Relaxed structures from a DFT study of these cases:
- an O vacancy with added 2 H near the interface of amorphous HfO2 on amorphous InGa3Zn2O8
- an O vacancy near the interface of amorphous HfO2 on amorphous InGa3Zn2O8

They can include metastable forms and reference structures, such as a clean host or a free molecule. Learned potentials proposed many of the starting structures, and made any amorphous part.

A periodic cell (Ga30H2Hf40In10O159Zn20, charge +4), relaxed in r2SCAN:
261
Lattice="11 0 0 0 11 0 0 0 25.96" pbc="T T T"
O 6.278 8.455 0.041
O 0.543 1.301 0.34
Ga 0.795 4.821 0.309
Ga 1.812 9.32 0.574
O 4.351 0.014 0.665
O 4.397 5.845 0.671
O 0.608 7.954 0.791
O 3.477 8.508 0.93
Zn 4.804 1.94 1.021
O 10.237 5.81 1
In 9.623 2.454 1.058
O 7.688 9.997 1.364
O 1.822 5.516 1.737
Zn 7.241 0.838 1.792
O 7.112 5.817 1.792
Zn 7.073 7.956 1.806
In 9.785 9.869 1.839
O 1.008 10.36 1.901
Ga 1.374 1.316 2.084
O 3.144 2.041 2.127
Ga 4.543 9.773 2.108
O 6.294 2.531 2.189
O 0.585 3.081 2.277
Ga 0.53 6.796 2.32
O 9.052 7.822 2.256
O 9.336 0.904 2.481
Ga 8.89 5.637 2.521
In 3.491 6.783 2.464
O 8.926 3.751 2.575
Zn 2.638 3.841 2.69
Zn 5.963 4.439 2.7
O 5.265 8.073 2.889
O 5.769 0.019 3.077
O 1.727 7.886 3.185
O 4.201 4.921 3.385
O 3.335 10.189 3.427
Zn 4.047 1.019 3.637
O 10.574 5.844 3.591
Zn 7.79 2.708 3.727
Ga 1.526 9.696 3.704
Ga 0.142 4.088 3.801
O 1.206 0.793 4
O 10.356 9.665 3.983
O 8.142 6.171 4.229
In 10.142 0.814 4.499
O 1.861 4.251 4.545
In 9.112 7.993 4.455
Ga 6.769 10.673 4.555
O 6.5 3.79 4.703
Ga 5.537 7.864 4.735
O 7.164 8.911 4.737
O 8.045 1.053 4.916
O 3.503 6.94 4.88
O 10.224 2.987 4.957
Ga 3.371 5.105 5.145
O 3.745 1.912 5.25
Ga 7.265 5.24 5.499
O 1.76 9.454 5.603
O 5.947 6.455 5.812
In 2.018 1.09 5.997
Zn 5.093 3.017 5.957
Ga 2.863 8.111 6.119
O 6.04 0.219 6.156
O 9.805 7.95 6.431
O 4.674 8.7 6.35
O 10.969 0.307 6.472
Zn 0.116 9.319 6.632
Ga 10.564 3.442 6.701
Ga 7.583 1.21 6.816
O 4.024 4.561 6.792
O 8.204 5.073 7.069
O 10.803 5.201 7.113
Ga 4.925 10.311 7.226
O 1.099 2.553 7.263
O 6.393 2.564 7.291
O 9.226 2.305 7.436
O 3.256 0.018 7.51
Ga 9.337 6.509 7.476
Zn 5.765 7.292 7.498
O 8.551 10.726 7.556
O 2.194 7.519 7.74
Ga 10.109 0.707 8.088
Zn 1.126 5.905 8.206
O 7.605 7.476 8.23
Ga 7.807 9.302 8.461
In 7.84 3.616 8.601
O 0.566 9.86 8.626
Ga 4.311 4.754 8.661
O 6.022 9.884 8.669
Zn 1.901 2.724 8.89
Zn 5.503 1.851 8.983
O 4.674 6.678 8.986
Ga 2.37 10.343 8.968
O 3.854 2.968 9.091
O 10.408 6.93 9.08
O 7.389 1.674 9.36
O 6.115 4.567 9.374
Ga 2.964 7.432 9.483
O 2.474 5.544 9.641
O 9.404 4.235 9.838
O 3.558 9.194 9.829
O 10.097 1.07 9.942
Ga 10.836 8.671 9.857
O 9.036 9.281 9.912
O 2.032 0.798 9.998
In 6.508 6.396 10.238
O 4.95 0.715 10.462
Ga 9.792 5.879 10.508
Ga 5.213 9.9 10.51
O 1.381 7.887 10.626
Ga 8.326 1.01 10.702
O 1.432 3.227 10.688
O 6.318 8.413 10.858
Zn 0.561 0.309 11.076
In 3.445 2.026 11.057
O 8.403 6.806 11.198
In 10.471 3.067 11.35
Ga 8.096 8.673 11.415
Ga 2.04 4.894 11.466
O 3.721 4.022 11.744
O 0.045 5.242 11.711
O 7.658 10.661 11.735
O 10.953 9.591 11.84
O 8.597 2.376 11.896
O 5.784 6.105 12.216
Ga 1.076 8.07 12.479
O 5.116 9.817 12.606
O 0.232 1.33 12.757
O 2.217 6.4 12.78
O 3.213 1.221 12.942
Ga 4.941 4.684 12.852
Zn 5.712 7.822 13.009
O 7.709 8.562 13.337
Zn 10.228 10.658 13.309
H 5.242 2.366 13.38
O 1.358 3.804 13.388
O 10.622 7.349 13.426
Zn 3.495 10.303 13.462
Hf 6.925 10.377 13.62
Zn 8.335 2.512 13.689
O 5.779 3.113 13.702
Hf 0.086 5.38 13.849
Hf 1.73 2.02 14.043
O 9.508 4.156 13.957
O 2.13 8.731 13.971
O 8.59 0.277 14.296
O 4.222 5.218 14.508
Zn 9.172 7.739 14.646
Hf 3.072 6.907 14.659
O 4.911 7.897 14.817
O 10.88 10.4 15.104
O 2.745 10.962 15.148
O 1.484 5.765 15.326
O 5.737 10.566 15.313
O 8.321 2.401 15.586
O 3.113 2.788 15.572
O 0.518 1.906 15.732
Hf 4.991 3.811 15.717
O 9.869 6.079 15.66
Hf 8.764 4.369 15.947
O 6.774 4.935 15.921
O 7.935 8.271 16.022
Hf 1.351 9.457 16.019
Hf 9.736 0.939 16.054
H 6.551 1.708 16.419
Hf 5.999 8.725 16.43
O 2.59 7.761 16.542
Hf 4.04 0.384 16.552
O 5.636 1.905 16.698
O 10.858 8.178 16.811
O 10.767 4.084 16.959
Hf 0.518 6.226 17.085
Hf 1.643 3.013 17.166
O 4.56 9.725 17.541
O 9.698 10.477 17.498
O 4.826 4.313 17.575
O 5.352 7.216 17.619
O 2.143 10.489 17.552
O 3.329 1.881 17.929
O 9.445 1.901 17.879
O 8.261 4.332 17.882
Hf 8.959 8.562 17.851
O 1.976 4.857 17.979
Hf 6.616 5.57 18.061
O 7.134 9.66 18.073
Hf 3.509 7.982 18.47
O 0.893 1.846 18.641
O 8.036 6.898 18.671
Hf 9.969 3.673 18.938
O 10.6 5.765 18.888
Hf 5.048 2.815 18.992
O 1.544 7.52 18.961
Hf 10.023 0.507 19.23
Hf 2.512 0.516 19.391
O 4.611 0.778 19.641
O 10.011 8.434 19.582
Hf 6.474 10.897 19.56
O 6.819 2.018 19.667
O 6.093 4.594 19.734
O 3.744 6.37 19.68
Hf 1.671 5.624 19.953
O 3.188 9.418 19.981
O 0.705 10.694 20.037
O 8.4 10.814 20.248
O 0.643 3.926 20.325
O 8.79 4.525 20.342
O 9.783 2.102 20.488
Hf 9.363 6.499 20.503
O 4.055 3.392 20.571
Hf 0.833 8.741 20.599
O 2.286 1.611 21.142
O 6.145 9.802 21.141
Hf 7.424 3.329 21.272
O 0.325 6.768 21.26
O 7.973 7.699 21.343
Hf 4.628 5.355 21.374
Hf 0.459 2.344 21.586
O 2.546 5.574 21.771
Hf 4.243 9.062 21.936
O 5.199 7.221 22.031
O 10.33 9.463 21.996
Hf 8.207 9.607 21.955
O 2.221 8.419 22.136
O 6.549 4.925 22.151
Hf 4.043 2.1 22.255
O 6.075 2.154 22.441
O 4.079 0.013 22.506
O 9.101 5.785 22.494
O 8.523 2.931 22.938
O 4.137 4.052 23.025
Hf 7.239 6.687 23.046
O 0.368 3.532 23.14
O 0.432 0.961 23.232
Hf 1.545 6.723 23.165
O 7.333 8.685 23.606
O 8.758 10.77 23.56
Hf 10.748 10.156 23.864
Hf 9.537 4.446 23.966
O 0.265 8.172 24.002
O 4.264 8.969 24.002
O 3.11 1.74 24.112
Hf 7.035 2.211 24.407
O 3.082 6.429 24.372
O 5.794 6.008 24.516
O 6.038 0.308 24.587
O 0.259 5.781 24.579
Hf 3.904 10.875 24.613
Hf 1.176 2.239 24.698
O 8.479 6.386 24.796
O 1.883 10.248 24.95
Hf 4.076 4.562 24.971
O 8.009 3.836 25.221
Hf 7.51 10.046 25.229
O 5.375 3.025 25.396
Hf 4.644 7.506 25.386
O 10.613 3.498 25.53
O 2.263 3.847 25.528
Hf 10.139 7.35 25.485
O 9.634 9.428 25.582
O 8.127 1.214 25.846
Zn 7.082 5.372 25.92

A periodic cell (Ga30H2Hf40In10O159Zn20, charge +4), relaxed in r2SCAN:
261
Lattice="11 0 0 0 11 0 0 0 25.96" pbc="T T T"
O 6.277 8.462 0.039
O 0.535 1.3 0.347
Ga 0.786 4.819 0.319
Ga 1.809 9.32 0.58
O 4.34 0.014 0.662
O 4.402 5.853 0.678
O 0.597 7.963 0.8
O 3.475 8.51 0.93
Zn 4.801 1.94 1.023
O 10.233 5.811 1.005
In 9.62 2.456 1.065
O 7.691 9.999 1.359
O 1.822 5.521 1.738
Zn 7.242 0.84 1.786
O 7.111 5.822 1.797
Zn 7.074 7.964 1.805
In 9.787 9.87 1.838
O 1.012 10.365 1.907
Ga 1.374 1.319 2.09
O 3.143 2.042 2.129
Ga 4.539 9.775 2.107
O 6.298 2.534 2.186
O 0.586 3.087 2.277
Ga 0.532 6.802 2.324
O 9.049 7.825 2.26
O 9.337 0.905 2.482
Ga 8.889 5.644 2.527
In 3.492 6.784 2.473
O 8.931 3.757 2.583
Zn 2.637 3.842 2.694
Zn 5.964 4.44 2.704
O 5.265 8.077 2.885
O 5.769 0.022 3.064
O 1.731 7.894 3.182
O 4.202 4.917 3.386
O 3.339 10.192 3.432
Zn 4.048 1.02 3.641
O 10.578 5.85 3.595
Zn 7.789 2.711 3.724
Ga 1.529 9.701 3.711
Ga 0.14 4.092 3.803
O 1.21 0.799 4.006
O 10.356 9.67 3.981
O 8.15 6.173 4.239
In 10.145 0.817 4.502
O 1.859 4.248 4.548
In 9.115 7.999 4.459
Ga 6.774 10.678 4.54
O 6.505 3.79 4.71
Ga 5.539 7.87 4.729
O 7.165 8.917 4.734
O 8.048 1.058 4.908
O 3.498 6.932 4.875
O 10.232 2.988 4.963
Ga 3.371 5.099 5.149
O 3.744 1.935 5.24
Ga 7.267 5.243 5.505
O 1.756 9.444 5.602
O 5.94 6.453 5.797
In 2.015 1.134 6.003
Zn 5.098 3.019 5.965
O 6.03 0.239 6.126
Ga 2.857 8.1 6.114
O 4.669 8.705 6.335
O 9.8 7.967 6.436
O 10.973 0.322 6.476
Zn 0.123 9.329 6.64
Ga 10.564 3.449 6.707
Ga 7.577 1.226 6.8
O 4.021 4.558 6.797
O 8.196 5.087 7.083
O 10.797 5.207 7.117
Ga 4.918 10.326 7.192
O 1.103 2.577 7.284
O 6.388 2.563 7.305
O 9.215 2.319 7.432
O 3.255 0.035 7.495
Ga 9.338 6.522 7.477
Zn 5.763 7.296 7.481
O 8.541 10.75 7.55
O 2.195 7.498 7.733
Ga 10.103 0.727 8.084
Zn 1.127 5.89 8.218
O 7.594 7.492 8.212
Ga 7.813 9.313 8.437
In 7.841 3.632 8.616
O 0.588 9.846 8.611
O 6.024 9.91 8.635
Ga 4.289 4.748 8.668
Zn 1.866 2.7 8.945
Zn 5.501 1.872 9.01
O 4.67 6.692 8.964
Ga 2.37 10.364 8.957
O 3.842 2.966 9.125
O 10.413 6.921 9.08
O 7.379 1.717 9.402
O 6.094 4.566 9.379
Ga 2.967 7.437 9.472
O 2.498 5.535 9.648
O 3.559 9.206 9.81
O 10.116 1.055 9.925
O 9.386 4.191 9.904
Ga 10.86 8.675 9.852
O 9.054 9.246 9.879
O 2.045 0.819 9.986
In 6.461 6.409 10.231
Ga 5.218 9.908 10.447
O 4.966 0.711 10.495
Ga 9.776 5.859 10.489
O 1.403 7.883 10.617
Ga 8.383 1.075 10.7
O 1.407 3.237 10.728
O 6.312 8.451 10.845
Zn 0.582 0.364 11.099
In 3.47 2.023 11.102
O 8.365 6.77 11.167
Ga 8.113 8.63 11.363
In 10.478 3.117 11.532
Ga 2.047 4.896 11.472
O 0.049 5.31 11.701
O 7.74 10.658 11.671
O 10.982 9.608 11.823
O 3.691 3.98 11.856
O 8.646 2.304 12.014
O 5.653 6.157 12.166
Ga 1.079 8.08 12.463
O 5.113 9.827 12.706
O 0.181 1.334 12.785
O 2.188 6.396 12.794
O 2.978 1.08 12.866
Ga 5.025 4.637 12.862
Zn 5.682 7.848 13.005
O 7.721 8.541 13.28
Zn 10.242 10.655 13.323
O 1.22 3.801 13.371
O 10.613 7.406 13.421
Zn 3.354 10.268 13.365
Hf 7.035 10.392 13.488
Zn 7.897 2.98 13.571
O 5.98 3.307 13.779
Hf 0.046 5.443 13.841
O 9.362 4.359 13.86
O 2.137 8.728 13.96
Hf 1.706 2.056 14.052
O 8.598 0.074 14.443
O 4.228 5.229 14.514
Zn 9.154 7.728 14.623
Hf 3.063 6.866 14.659
O 4.909 7.901 14.841
H 5.036 10.057 14.799
O 0.019 10.473 15.089
O 2.953 10.86 15.238
O 1.479 5.735 15.319
O 5.767 10.472 15.298
O 8.419 2.438 15.444
O 3.086 2.85 15.534
Hf 5.052 3.772 15.608
O 0.534 1.934 15.729
O 9.913 6.092 15.679
Hf 8.794 4.372 15.943
Hf 9.738 0.967 16.009
O 6.83 4.991 15.956
O 7.966 8.166 16.034
Hf 1.415 9.479 16.015
H 6.535 1.629 16.409
Hf 6.035 8.536 16.478
O 2.561 7.707 16.557
O 5.621 1.837 16.669
Hf 4.026 0.347 16.795
O 10.894 8.21 16.808
O 10.771 4.091 16.963
Hf 1.647 3.066 17.13
Hf 0.553 6.255 17.086
O 4.936 4.248 17.532
O 4.539 9.539 17.464
O 9.689 10.476 17.464
O 2.157 10.525 17.599
O 5.356 7.109 17.666
Hf 9.009 8.549 17.828
O 9.413 1.897 17.851
O 8.279 4.271 17.887
O 3.25 2.002 17.96
O 1.993 4.885 17.979
O 7.134 9.624 18.026
Hf 6.658 5.502 18.069
Hf 3.503 7.933 18.487
O 0.85 1.85 18.634
O 8.064 6.88 18.662
Hf 5.043 2.8 18.949
Hf 9.979 3.656 18.931
O 10.615 5.753 18.89
O 1.54 7.509 18.971
Hf 10.021 0.508 19.187
O 4.608 0.608 19.198
Hf 2.438 0.582 19.415
Hf 6.503 10.849 19.516
O 10.028 8.419 19.575
O 6.761 1.954 19.71
O 3.731 6.317 19.693
O 6.092 4.545 19.755
Hf 1.654 5.607 19.965
O 3.176 9.386 19.992
O 0.69 10.692 20.038
O 8.425 10.772 20.217
O 0.645 3.903 20.335
O 8.79 4.513 20.342
O 9.76 2.086 20.48
Hf 9.36 6.493 20.488
O 4.087 3.305 20.584
Hf 0.845 8.733 20.602
O 6.13 9.807 21.116
O 2.276 1.618 21.176
Hf 7.408 3.323 21.266
O 0.325 6.764 21.265
O 7.971 7.7 21.334
Hf 4.623 5.34 21.376
Hf 0.421 2.332 21.602
O 2.538 5.553 21.783
Hf 4.236 9.063 21.923
Hf 8.218 9.606 21.946
O 5.184 7.212 22.013
O 10.333 9.454 21.999
O 6.545 4.922 22.157
O 2.217 8.413 22.153
Hf 4.037 2.128 22.318
O 4.08 0.028 22.487
O 6.063 2.163 22.473
O 9.094 5.787 22.492
O 8.516 2.934 22.939
O 4.129 4.069 23.045
Hf 7.236 6.689 23.039
O 0.349 3.53 23.144
O 0.426 0.958 23.244
Hf 1.541 6.716 23.17
O 7.322 8.691 23.593
O 8.758 10.767 23.554
Hf 10.749 10.147 23.868
Hf 9.526 4.451 23.966
O 0.262 8.165 24.008
O 4.266 8.97 23.993
O 3.099 1.734 24.149
Hf 7.032 2.221 24.416
O 3.075 6.434 24.385
O 5.789 6.018 24.517
O 6.033 0.311 24.593
O 0.253 5.778 24.585
Hf 3.902 10.867 24.616
Hf 1.162 2.241 24.71
O 8.472 6.395 24.794
Hf 4.068 4.575 24.996
O 1.879 10.24 24.95
O 8.001 3.846 25.224
Hf 7.51 10.048 25.222
O 5.367 3.031 25.402
Hf 4.643 7.514 25.384
O 10.602 3.499 25.535
O 2.254 3.849 25.534
Hf 10.134 7.348 25.489
O 9.631 9.427 25.579
O 8.129 1.216 25.845
Zn 7.078 5.387 25.922

A periodic cell (Ga30H2Hf40In10O159Zn20, charge +4), relaxed in r2SCAN:
261
Lattice="11 0 0 0 11 0 0 0 25.96" pbc="T T T"
O 6.269 8.461 0.035
O 0.538 1.304 0.343
Ga 0.784 4.817 0.308
Ga 1.807 9.324 0.569
O 4.334 0.013 0.654
O 4.399 5.852 0.667
O 0.583 7.976 0.802
O 3.471 8.507 0.923
Zn 4.802 1.938 1.015
O 10.235 5.811 0.997
In 9.626 2.45 1.06
O 7.695 9.995 1.349
O 1.823 5.52 1.727
Zn 7.245 0.837 1.775
O 7.112 5.816 1.792
Zn 7.073 7.962 1.801
In 9.791 9.861 1.83
O 1.018 10.367 1.902
Ga 1.38 1.317 2.084
O 3.148 2.042 2.126
Ga 4.538 9.772 2.097
O 6.299 2.529 2.181
O 0.591 3.084 2.275
Ga 0.536 6.8 2.317
O 9.046 7.82 2.257
O 9.343 0.897 2.475
Ga 8.892 5.64 2.519
In 3.496 6.78 2.465
O 8.935 3.752 2.577
Zn 2.639 3.842 2.688
Zn 5.968 4.434 2.698
O 5.266 8.074 2.881
O 5.774 0.017 3.054
O 1.737 7.887 3.179
O 4.208 4.914 3.38
O 3.344 10.189 3.427
Zn 4.055 1.018 3.636
O 10.582 5.847 3.587
Zn 7.792 2.705 3.715
Ga 1.535 9.695 3.705
Ga 0.148 4.09 3.801
O 1.217 0.794 4.003
O 10.366 9.661 3.973
O 8.155 6.166 4.233
In 10.155 0.809 4.494
O 1.867 4.251 4.545
In 9.125 7.99 4.456
Ga 6.78 10.666 4.527
O 6.513 3.779 4.713
Ga 5.544 7.859 4.726
O 7.173 8.906 4.725
O 8.058 1.048 4.897
O 3.51 6.929 4.875
O 10.246 2.981 4.961
Ga 3.384 5.094 5.146
O 3.751 1.926 5.241
Ga 7.277 5.235 5.501
O 1.769 9.442 5.601
O 5.95 6.444 5.798
In 2.025 1.111 5.999
Zn 5.108 3.004 5.972
O 6.043 0.228 6.116
Ga 2.871 8.098 6.115
O 4.683 8.696 6.337
O 9.82 7.957 6.432
O 10.978 0.307 6.475
Zn 0.14 9.319 6.647
Ga 10.582 3.44 6.705
Ga 7.592 1.214 6.783
O 4.032 4.548 6.796
O 8.215 5.081 7.074
O 10.815 5.198 7.115
Ga 4.936 10.318 7.192
O 1.108 2.549 7.292
O 6.404 2.541 7.31
O 9.227 2.313 7.426
O 3.273 0.029 7.494
Ga 9.354 6.516 7.477
Zn 5.784 7.289 7.483
O 8.55 10.755 7.566
O 2.209 7.493 7.734
Ga 10.118 0.731 8.085
Zn 1.147 5.88 8.214
O 7.618 7.486 8.206
Ga 7.83 9.306 8.443
In 7.861 3.63 8.607
O 0.613 9.835 8.623
O 6.043 9.907 8.634
Ga 4.315 4.744 8.665
Zn 1.917 2.68 8.932
Zn 5.525 1.855 9.014
O 4.688 6.685 8.967
Ga 2.398 10.356 8.959
O 3.875 2.962 9.13
O 10.436 6.905 9.087
O 7.396 1.749 9.445
O 6.121 4.571 9.367
Ga 2.983 7.43 9.473
O 2.511 5.533 9.647
O 3.584 9.194 9.805
O 10.144 1.059 9.931
O 9.417 4.173 9.896
Ga 10.886 8.655 9.859
O 9.08 9.234 9.875
O 2.078 0.809 9.995
In 6.476 6.399 10.243
O 4.986 0.701 10.492
Ga 9.799 5.839 10.494
Ga 5.236 9.898 10.452
O 1.429 7.873 10.637
Ga 8.409 1.083 10.716
O 1.457 3.231 10.717
O 6.35 8.444 10.833
Zn 0.614 0.309 11.081
In 3.501 2.021 11.119
O 8.389 6.753 11.174
Ga 8.148 8.62 11.363
In 10.538 3.071 11.488
Ga 2.074 4.893 11.469
O 0.056 5.268 11.719
O 7.785 10.66 11.68
O 3.719 3.998 11.842
O 10.98 9.582 11.827
O 8.714 2.296 12.046
O 5.679 6.15 12.185
Ga 1.109 8.085 12.489
O 5.164 9.819 12.674
O 0.244 1.289 12.762
O 2.196 6.376 12.812
O 3.079 1.101 12.906
Ga 5.003 4.658 12.908
Zn 5.702 7.845 13.003
O 7.759 8.546 13.277
Zn 10.229 10.668 13.298
O 1.231 3.759 13.395
O 10.641 7.375 13.426
Zn 7.848 3.087 13.478
Zn 3.522 10.292 13.522
Hf 7.026 10.379 13.48
O 5.979 3.318 13.784
Hf 0.069 5.406 13.847
O 9.383 4.27 13.96
O 2.17 8.726 13.988
Hf 1.728 1.996 14.062
O 8.604 0.161 14.412
O 4.209 5.196 14.55
Zn 9.196 7.789 14.625
Hf 3.075 6.844 14.674
O 4.913 7.921 14.819
O 10.971 10.407 15.083
O 2.845 10.966 15.247
O 1.463 5.732 15.328
O 5.926 10.617 15.341
O 8.25 2.445 15.518
O 3.041 2.835 15.574
O 0.486 1.907 15.724
Hf 5.027 3.666 15.658
O 9.899 6.144 15.686
H 6.32 0.366 15.832
Hf 9.758 0.888 16.016
Hf 8.787 4.493 15.966
O 6.82 5.011 15.958
O 7.954 8.218 16.01
Hf 1.421 9.475 16.015
H 7.491 2.236 16.099
Hf 5.998 8.604 16.428
O 2.546 7.696 16.566
O 5.526 1.857 16.672
Hf 3.987 0.448 16.793
O 10.89 8.22 16.816
O 10.732 4.101 16.95
Hf 1.593 3.07 17.137
Hf 0.563 6.286 17.102
O 4.498 9.591 17.393
O 4.894 4.304 17.524
O 9.711 10.463 17.464
O 2.102 10.53 17.615
O 5.357 7.176 17.659
O 9.361 1.879 17.819
Hf 8.975 8.543 17.824
O 8.24 4.266 17.886
O 3.165 2.036 18.022
O 1.969 4.883 17.981
O 7.126 9.644 18.02
Hf 6.611 5.533 18.054
Hf 3.499 7.963 18.478
O 0.771 1.855 18.639
O 8.053 6.88 18.642
Hf 5.035 2.799 18.895
Hf 9.945 3.654 18.921
O 10.595 5.756 18.877
O 1.53 7.511 18.964
Hf 9.998 0.521 19.187
O 4.582 0.611 19.162
Hf 2.413 0.573 19.421
Hf 6.482 10.865 19.5
O 10.01 8.418 19.568
O 6.741 1.957 19.699
O 6.079 4.551 19.733
O 3.726 6.337 19.676
Hf 1.642 5.608 19.96
O 3.163 9.408 19.981
O 0.656 10.707 20.067
O 8.405 10.775 20.213
O 0.615 3.912 20.33
O 8.772 4.521 20.334
O 9.717 2.099 20.472
Hf 9.348 6.494 20.484
O 4.098 3.298 20.565
Hf 0.819 8.736 20.593
O 6.109 9.81 21.096
O 2.254 1.633 21.17
Hf 7.392 3.318 21.251
O 0.313 6.764 21.257
O 7.95 7.698 21.32
Hf 4.618 5.337 21.351
Hf 0.396 2.334 21.589
O 2.533 5.552 21.768
Hf 4.226 9.063 21.916
Hf 8.194 9.604 21.935
O 5.173 7.21 22.004
O 10.308 9.436 21.997
O 6.535 4.923 22.14
O 2.207 8.412 22.133
Hf 4.029 2.135 22.297
O 4.068 0.031 22.473
O 6.057 2.162 22.467
O 9.084 5.792 22.486
O 8.507 2.937 22.926
O 4.123 4.071 23.03
Hf 7.222 6.688 23.029
O 0.34 3.528 23.134
O 0.407 0.957 23.234
Hf 1.537 6.717 23.159
O 8.742 10.765 23.542
O 7.301 8.69 23.582
Hf 10.733 10.144 23.855
Hf 9.518 4.45 23.956
O 0.268 8.167 24.006
O 4.257 8.974 23.983
O 3.091 1.737 24.134
Hf 7.028 2.22 24.405
O 3.069 6.434 24.375
O 5.782 6.017 24.508
O 6.027 0.311 24.587
O 0.248 5.778 24.573
Hf 3.896 10.874 24.604
Hf 1.156 2.238 24.697
O 8.466 6.402 24.788
O 1.875 10.246 24.942
Hf 4.064 4.573 24.983
O 7.991 3.851 25.209
Hf 7.501 10.045 25.213
O 5.361 3.03 25.394
Hf 4.636 7.515 25.374
O 10.595 3.499 25.526
O 2.248 3.849 25.52
Hf 10.133 7.345 25.479
O 9.622 9.424 25.564
O 8.126 1.218 25.837
Zn 7.073 5.391 25.915
